Relaxed surfaces of La6YS8 (Fm-3m)

Miller indices refer to the conventional cell with roughly a = 11.7 Å. A slab's termination, or an adsorbate's site, needn't be the most stable one. Unless it was free, the lattice is the bulk crystal's, which may come from another functional.

A (100) slab (12 La, 16 S and 2 Y atoms), relaxed in r2SCAN+rVV10 with the first 15 atoms held:
30
Lattice="8.2477 0 0 0 8.2477 0 0 0 24.5281" pbc="T T F"
La 4.124 0 10.876
S 2.161 2.161 10.876
S 6.087 2.161 10.876
La 0 4.124 10.876
Y 4.124 4.124 10.876
S 2.161 6.087 10.876
S 6.087 6.087 10.876
S 4.124 4.124 13.652
S 4.124 0 13.792
La 2.062 2.062 13.792
La 6.186 2.062 13.792
S 0 4.124 13.792
La 2.062 6.186 13.792
La 6.186 6.186 13.792
S 0 0 13.932
S 0 0 7.666
S 4.124 0 7.863
S 0 4.124 7.863
S 4.124 4.124 7.992
La 2.056 2.056 8.106
La 6.192 2.056 8.106
La 2.056 6.192 8.106
La 6.192 6.192 8.106
Y 0 0 16.559
La 4.124 0 16.603
La 0 4.124 16.603
S 1.919 1.919 16.753
S 6.329 1.919 16.753
S 1.919 6.329 16.753
S 6.329 6.329 16.753
